Relaxed structures: LuGaB2O6

The amount of N in LuGaB2O6 was varied, by putting it in place of one O atom in cells of 20 and 10 atoms. In each cell the atoms and the lattice relaxed.

LuGaB2O6 (R-3), relaxed in r2SCAN:
{"group": "R-3", "cell": {"a": 4.728, "c": 15.272}, "sites": [["B", "6c", 0, 0, 0.2406], ["Ga", "3b", 0, 0, 0.5], ["Lu", "3a", 0, 0, 0], ["O", "18f", 0.0256, 0.7226, 0.2436]]}

N substituting for O in LuGaB2O6 (R-3), 8.33% N, spin-polarized, relaxed in HSE06:
20
Lattice="-4.7639 0.0126 0.0089 2.371 4.0868 -0.0035 2.3972 1.3557 -10.2953" pbc="T T T"
Lu 0.021 5.442 -10.286
O -0.569 1.478 -8.895
B 0.023 2.716 -8.86
O 1.394 2.823 -8.923
O -0.757 3.847 -8.893
Ga 2.404 4.069 -7.74
B -2.351 1.348 -6.595
O 0.81 4.312 -6.561
O 1.044 1.22 -6.544
O -1.775 2.592 -6.548
Lu 0.019 2.715 -5.198
O -0.797 1.165 -3.803
O 1.708 2.862 -3.713
B 2.304 4.097 -3.707
N -1.016 4.206 -3.735
Ga -2.406 1.365 -2.541
O -1.376 2.659 -1.432
B 0 2.749 -1.409
O 0.775 1.624 -1.319
O 0.592 3.99 -1.339

N substituting for O in LuGaB2O6 (R-3), 8.33% N, spin-polarized, relaxed in PBEsol:
20
Lattice="-4.7652 0.0115 0.0079 2.3726 4.0894 -0.0019 2.3963 1.3541 -10.2028" pbc="T T T"
Lu 0.024 5.44 -10.194
O 1.401 2.815 -8.852
O -0.584 1.476 -8.817
B 0.022 2.716 -8.783
O -0.753 3.859 -8.815
Ga 2.403 4.068 -7.667
O 1.035 1.23 -6.48
B -2.352 1.345 -6.531
O -1.764 2.592 -6.482
O 0.805 4.299 -6.495
Lu 0.016 2.717 -5.142
O -0.79 1.172 -3.769
O 1.698 2.862 -3.685
B 2.318 4.098 -3.674
N -1.008 4.196 -3.707
Ga -2.413 1.356 -2.526
O -1.386 2.674 -1.43
B 0 2.752 -1.398
O 0.767 1.615 -1.304
O 0.602 3.995 -1.315

N substituting for O in LuGaB2O6 (R-3), 8.33% N, spin-polarized, relaxed in r2SCAN:
20
Lattice="-4.7631 0.0116 0.0083 2.3715 4.0862 -0.0028 2.396 1.355 -10.2388" pbc="T T T"
Lu 0.023 5.438 -10.23
O 1.397 2.82 -8.879
O -0.575 1.475 -8.848
B 0.023 2.715 -8.815
O -0.756 3.851 -8.845
Ga 2.402 4.067 -7.696
B -2.351 1.347 -6.555
O 1.039 1.223 -6.507
O -1.771 2.593 -6.509
O 0.81 4.305 -6.521
Lu 0.018 2.713 -5.167
O -0.797 1.168 -3.781
O 1.704 2.859 -3.694
B 2.308 4.096 -3.69
N -1.014 4.202 -3.72
Ga -2.407 1.361 -2.53
O -1.378 2.661 -1.426
B 0.001 2.749 -1.399
O 0.775 1.62 -1.309
O 0.596 3.991 -1.328

N substituting for O in LuGaB2O6 (R-3), 16.7% N, spin-polarized, relaxed in HSE06:
10
Lattice="-4.7986 0.0297 0.0154 -2.3734 -4.0763 0.0066 -2.4244 1.3799 5.1868" pbc="T T T"
N -3.397 -2.602 1.409
O -5.576 -1.541 1.381
B -4.843 -2.695 1.463
O -3.065 0.145 1.457
Ga -7.203 -1.341 2.622
O -6.164 -0.067 3.743
O -6.583 -2.8 3.834
O -3.999 -1.087 3.835
B -4.787 0.03 3.755
Lu -7.191 1.383 5.151

N substituting for O in LuGaB2O6 (R-3), 16.7% N, spin-polarized, relaxed in PBEsol:
10
Lattice="-4.7963 0.0287 0.0127 -2.3731 -4.0754 0.0052 -2.4201 1.3789 5.1375" pbc="T T T"
B -4.827 -2.696 1.444
N -3.386 -2.611 1.384
O -5.565 -1.532 1.367
O -3.074 0.144 1.436
Ga -7.206 -1.351 2.59
O -6.171 -0.051 3.694
B -4.784 0.031 3.719
O -6.568 -2.797 3.809
O -4.004 -1.099 3.804
Lu -7.183 1.38 5.109

N substituting for O in LuGaB2O6 (R-3), 16.7% N, spin-polarized, relaxed in r2SCAN:
10
Lattice="-4.7964 0.0282 0.0139 -2.3736 -4.0743 0.0059 -2.4213 1.3781 5.1574" pbc="T T T"
B -4.837 -2.695 1.449
N -3.393 -2.604 1.393
O -5.573 -1.537 1.374
O -3.068 0.142 1.446
Ga -7.202 -1.346 2.604
O -6.164 -0.063 3.717
B -4.783 0.029 3.736
O -6.576 -2.798 3.816
O -3.997 -1.092 3.817
Lu -7.185 1.377 5.124
